Relaxed structures: Gd3Si5 on InAs(001)

The contact is strained to fit the semiconductor's face, in one or more orientations, and the learned potential PET-MAD chose the terminations. DFT then relaxed each cell, with the semiconductor's middle held.

A periodic cell with two interfaces (As48Gd32In42Si42), relaxed in r2SCAN:
164
Lattice="8.6379 0 0 0 12.9569 0 2.1799 -2.1839 36.895" pbc="T T T"
In 2.16 2.159 0.763
In 6.478 2.159 0.763
In 2.16 6.478 0.763
In 6.478 6.478 0.763
In 2.16 10.797 0.763
In 6.478 10.797 0.763
As 2.16 0 2.291
As 6.478 0 2.291
As 2.16 4.319 2.291
As 6.478 4.319 2.291
As 2.16 8.638 2.291
As 6.478 8.638 2.291
In 4.319 0 3.817
In 8.638 0 3.817
In 4.319 4.319 3.817
In 8.638 4.319 3.817
In 4.319 8.638 3.817
In 8.638 8.638 3.817
As 4.319 2.159 5.344
As 8.638 2.159 5.344
As 4.319 6.478 5.344
As 8.638 6.478 5.344
As 4.319 10.797 5.344
As 8.638 10.797 5.344
In 2.154 2.13 6.855
In 6.484 2.13 6.856
In 2.161 6.489 6.902
In 6.477 6.489 6.902
In 2.16 10.82 6.865
In 6.478 10.82 6.865
As 1.853 0.002 8.432
As 6.784 0.002 8.432
As 2.212 4.263 8.363
As 6.426 4.263 8.364
As 2.181 8.697 8.403
As 6.455 8.697 8.403
In 4.319 0.049 9.239
In 8.638 4.331 9.791
In 8.637 8.899 9.9
In 4.318 4.237 9.996
In 4.318 8.719 9.996
Gd 1.976 -0.033 11.357
Gd 6.662 -0.033 11.358
Si 4.316 6.469 11.406
In 8.637 6.561 11.393
As 4.317 1.981 11.561
As 8.637 2.165 11.562
As 4.318 10.942 11.594
As 8.637 10.827 11.788
As 2.329 6.381 12.747
As 6.305 6.381 12.745
Gd 2.167 9.406 13.301
Gd 6.468 9.407 13.299
Gd 2.15 3.32 13.378
Gd 6.486 3.319 13.376
Si 8.639 0.604 13.51
Si 4.318 10.903 15.097
Si 8.636 10.885 15.099
Si 4.317 2.005 15.203
Si 4.317 4.351 15.239
Si 8.636 4.438 15.191
Si 4.317 8.549 15.281
Si 8.637 8.497 15.268
Si 8.638 2.107 15.38
Gd 2.141 0.021 15.512
Gd 6.497 0.022 15.509
Gd 2.193 6.482 15.588
Gd 6.442 6.485 15.584
Gd 6.484 9.743 17.145
Gd 2.18 3.254 17.224
Gd 6.458 3.256 17.218
Gd 2.152 9.74 17.15
Si 4.319 11.838 17.296
Si 8.637 11.85 17.287
Si 4.319 5.384 17.37
Si 8.629 5.38 17.361
Si 4.322 1.226 17.532
Si 8.639 1.248 17.623
Si 4.32 7.748 17.607
Si 8.634 7.732 17.587
Gd 2.163 -0.134 19.196
Gd 6.478 -0.141 19.194
Gd 2.16 6.337 19.219
Gd 6.463 6.344 19.234
Si 4.325 10.363 19.186
Si 8.632 10.387 19.18
Si 8.634 3.922 19.252
Si 4.33 3.961 19.276
Si 4.334 1.307 20.697
Si 4.301 7.775 20.745
Si 8.634 7.757 20.681
Si 8.633 1.274 20.759
Si 4.332 -1.072 21.062
Si 8.627 -1.085 21.067
Gd 2.163 3.27 21.221
Si 4.317 5.443 21.16
Si 8.615 5.415 21.16
Gd 6.473 9.736 21.201
Gd 2.154 9.77 21.172
Gd 6.492 3.283 21.257
Gd 2.174 -0.005 22.887
Gd 6.481 -0.006 22.921
Gd 2.113 6.524 22.948
Si 8.641 8.651 22.887
Si 4.353 1.983 23.029
Si 4.302 8.514 23.043
Si 8.644 1.988 23.078
Si 4.332 4.341 23.245
Si 4.327 10.863 23.198
Si 8.642 10.962 23.244
Si 8.697 4.312 23.285
Gd 6.543 6.47 23.259
Gd 2.324 2.77 24.853
Gd 6.412 2.94 24.973
As 8.701 7.772 25.033
Gd 2.19 9.812 25.002
Gd 6.47 9.779 25.015
Si 4.328 -0.422 25.066
Si 8.667 0.352 25.127
Si 4.287 7.58 25.21
Si 3.374 5.41 25.252
Gd 9.097 5.239 26.137
As 6.305 5.558 26.224
As 8.646 11.239 26.728
As 8.722 2.221 26.813
As 4.346 10.917 26.855
As 4.358 1.913 26.966
Gd 4.269 4.648 27.886
In 1.843 6.774 28.369
In 2.093 10.849 28.37
In 6.596 10.813 28.401
In 2.163 2.033 28.548
In 6.577 2.054 28.509
In 7.43 6.537 28.522
As 6.507 8.613 29.937
As 6.511 -0.061 30.04
As 6.494 4.34 29.952
As 2.169 4.355 29.967
As 2.181 8.758 30.038
As 2.175 -0.072 30.053
In 4.339 -0.024 31.551
In 8.658 -0.024 31.551
In 4.339 4.294 31.551
In 8.658 4.294 31.551
In 4.339 8.613 31.551
In 8.658 8.613 31.551
As 4.339 2.135 33.077
As 8.658 2.135 33.077
As 4.339 6.454 33.077
As 8.658 6.454 33.077
As 4.339 10.773 33.077
As 8.658 10.773 33.077
In 2.18 2.135 34.604
In 6.499 2.135 34.604
In 2.18 6.454 34.604
In 6.499 6.454 34.604
In 2.18 10.773 34.604
In 6.499 10.773 34.604
As 2.18 -0.024 36.131
As 6.499 -0.024 36.131
As 2.18 4.294 36.131
As 6.499 4.294 36.131
As 2.18 8.613 36.131
As 6.499 8.613 36.131
